Relaxed structures from a DFT study of CH3N(C)CH2CH adsorbed on Al/Co-terminated CoAl(110)

They can include metastable forms and reference structures, such as a clean host or a free molecule. Learned potentials proposed many of the starting structures, and made any amorphous part.

A slab (Al32C4Co32H6N), relaxed in rev-vdW-DF2 with the first 32 atoms held:
75
Lattice="9.8332 0 0 -3.2777 9.2708 0 0 0 22.5" pbc="T T F"
Al 0 0 6
Co 2.458 0 6
Al 4.917 0 6
Co 7.375 0 6
Co -0.819 2.318 6
Al 1.639 2.318 6
Co 4.097 2.318 6
Al 6.555 2.318 6
Al -1.639 4.635 6
Co 0.819 4.635 6
Al 3.278 4.635 6
Co 5.736 4.635 6
Co -2.458 6.953 6
Al 0 6.953 6
Co 2.458 6.953 6
Al 4.917 6.953 6
Co 0.819 1.159 8.007
Al 3.278 1.159 8.007
Co 5.736 1.159 8.007
Al 8.194 1.159 8.007
Al 0 3.477 8.007
Co 2.458 3.477 8.007
Al 4.917 3.477 8.007
Co 7.375 3.477 8.007
Co -0.819 5.794 8.007
Al 1.639 5.794 8.007
Co 4.097 5.794 8.007
Al 6.555 5.794 8.007
Al -1.639 8.112 8.007
Co 0.819 8.112 8.007
Al 3.278 8.112 8.007
Co 5.736 8.112 8.007
Al 0.005 0.007 9.976
Co 2.443 0.007 10.011
Al 4.909 0.009 10.008
Co -0.808 2.306 10.011
Al 1.636 2.314 10.039
Co 4.081 2.325 10.007
Al 6.543 2.325 10.008
Al -1.628 4.631 10.008
Co 0.832 4.623 10.007
Co 5.718 4.659 10.027
Al 0.011 6.944 10.008
Co 2.486 6.944 10.027
Al 4.91 6.944 9.966
Co 7.359 6.965 10.009
Co 4.114 9.26 10.008
Al 3.276 4.634 10.05
Co 5.702 1.18 11.938
Co 7.367 3.487 11.925
Co -0.788 5.77 11.938
Co 0.832 8.108 11.925
Co 2.445 3.458 11.976
Co 5.72 8.09 11.992
Co 0.711 1.005 12.062
Al 3.25 1.132 12.142
Al 8.1 1.22 12.099
Al -0.016 3.442 12.142
Al 4.92 3.481 12.118
Al 1.642 5.799 12.118
Al 6.666 5.762 12.114
Co 4.177 5.907 12.077
Al -1.55 8.043 12.099
Al 3.211 8.206 12.114
C 6.5 9.193 13.304
C 5.004 7.077 13.397
H 4.327 6.119 13.706
N 6.239 8.825 14.567
C 5.402 7.638 14.755
H 5.96 6.883 15.348
H 0.782 1.114 15.383
H 4.505 7.91 15.35
C 0.189 0.263 15.736
H -2.454 8.87 16.345
H 9.188 0.628 16.356

A slab (Al32C4Co32H6N), relaxed in rev-vdW-DF2 with the first 32 atoms held:
75
Lattice="9.8332 0 0 -3.2777 9.2708 0 0 0 22.5" pbc="T T F"
Al 0 0 6
Co 2.458 0 6
Al 4.917 0 6
Co 7.375 0 6
Co -0.819 2.318 6
Al 1.639 2.318 6
Co 4.097 2.318 6
Al 6.555 2.318 6
Al -1.639 4.635 6
Co 0.819 4.635 6
Al 3.278 4.635 6
Co 5.736 4.635 6
Co -2.458 6.953 6
Al 0 6.953 6
Co 2.458 6.953 6
Al 4.917 6.953 6
Co 0.819 1.159 8.007
Al 3.278 1.159 8.007
Co 5.736 1.159 8.007
Al 8.194 1.159 8.007
Al 0 3.477 8.007
Co 2.458 3.477 8.007
Al 4.917 3.477 8.007
Co 7.375 3.477 8.007
Co -0.819 5.794 8.007
Al 1.639 5.794 8.007
Co 4.097 5.794 8.007
Al 6.555 5.794 8.007
Al -1.639 8.112 8.007
Co 0.819 8.112 8.007
Al 3.278 8.112 8.007
Co 5.736 8.112 8.007
Co 7.357 0.024 10.027
Al 1.65 2.308 10.008
Co 4.125 2.309 10.027
Al 6.548 2.308 9.966
Co 8.998 2.33 10.009
Al -1.634 4.643 9.976
Co 0.804 4.643 10.011
Al 3.27 4.644 10.008
Co 5.753 4.625 10.008
Co -2.446 6.941 10.011
Al -0.003 6.949 10.039
Co 2.442 6.961 10.007
Al 4.904 6.96 10.008
Al -3.267 9.267 10.008
Co -0.807 9.258 10.007
Al 1.638 9.269 10.05
Co 0.851 1.134 11.938
Co 2.472 3.473 11.925
Co 4.064 5.815 11.938
Co 5.728 8.123 11.925
Co 7.359 3.455 11.992
Co 0.806 8.093 11.976
Al 8.305 1.127 12.115
Al 3.28 1.164 12.118
Co 5.815 1.271 12.077
Al 0.089 3.408 12.099
Al 4.85 3.57 12.114
Co -0.928 5.641 12.062
Al 1.611 5.768 12.142
Al 6.462 5.855 12.099
Al -1.654 8.077 12.142
Al 3.282 8.116 12.118
C 8.14 4.556 13.303
C 6.645 2.44 13.397
H 5.964 1.484 13.706
N 7.881 4.188 14.567
C 7.043 3.001 14.755
H 7.601 2.247 15.348
H 6.147 3.273 15.351
H -0.851 5.747 15.382
C -1.444 4.895 15.735
H -0.807 4.231 16.342
H 7.556 5.259 16.358

A slab (Al32C4Co32H6N), relaxed in rev-vdW-DF2 with the first 32 atoms held:
75
Lattice="9.8332 0 0 -3.2777 9.2708 0 0 0 22.5" pbc="T T F"
Al 0 0 6
Co 2.458 0 6
Al 4.917 0 6
Co 7.375 0 6
Co -0.819 2.318 6
Al 1.639 2.318 6
Co 4.097 2.318 6
Al 6.555 2.318 6
Al -1.639 4.635 6
Co 0.819 4.635 6
Al 3.278 4.635 6
Co 5.736 4.635 6
Co -2.458 6.953 6
Al 0 6.953 6
Co 2.458 6.953 6
Al 4.917 6.953 6
Co 0.819 1.159 8.007
Al 3.278 1.159 8.007
Co 5.736 1.159 8.007
Al 8.194 1.159 8.007
Al 0 3.477 8.007
Co 2.458 3.477 8.007
Al 4.917 3.477 8.007
Co 7.375 3.477 8.007
Co -0.819 5.794 8.007
Al 1.639 5.794 8.007
Co 4.097 5.794 8.007
Al 6.555 5.794 8.007
Al -1.639 8.112 8.007
Co 0.819 8.112 8.007
Al 3.278 8.112 8.007
Co 5.736 8.112 8.007
Co 2.47 0 10.024
Al 9.829 0.007 10.023
Co -0.811 2.323 9.998
Co 4.088 2.307 10.022
Al 6.566 2.309 10.02
Co 0.808 4.638 9.983
Al 3.302 4.616 10.02
Co 5.744 4.645 10.001
Al 8.188 4.633 10.006
Al 4.918 6.948 10.025
Al -0.017 6.967 9.988
Co 2.462 6.953 9.982
Co 7.372 6.952 10.006
Al 1.637 9.264 10.032
Co 4.092 9.265 9.998
Al 1.651 2.33 10.054
Co 7.418 3.493 11.944
Al 1.691 5.743 11.917
Co 5.713 8.104 11.947
Co 5.737 1.121 11.959
Co 0.825 1.173 11.96
Co 4.107 5.721 12.049
Co -0.793 5.874 11.996
Co 0.77 7.965 12.046
Al 8.199 1.16 12.13
Al 5.013 3.424 12.059
Al 0.021 3.485 12.108
Co 2.53 3.543 12.09
Al 3.271 8.09 12.106
Al -1.71 8.152 12.134
Al 3.28 1.132 12.175
Al 6.566 5.803 12.159
C 0.275 6.661 13.29
C 2.901 5.127 13.523
H 3.39 4.302 14.068
N 0.735 6.17 14.461
C 2.206 6.018 14.614
H 2.641 7.031 14.602
H 0.127 4.194 14.957
H -1.14 5.449 15.053
C -0.082 5.242 15.245
H 2.377 5.586 15.611
H 0.148 5.373 16.313
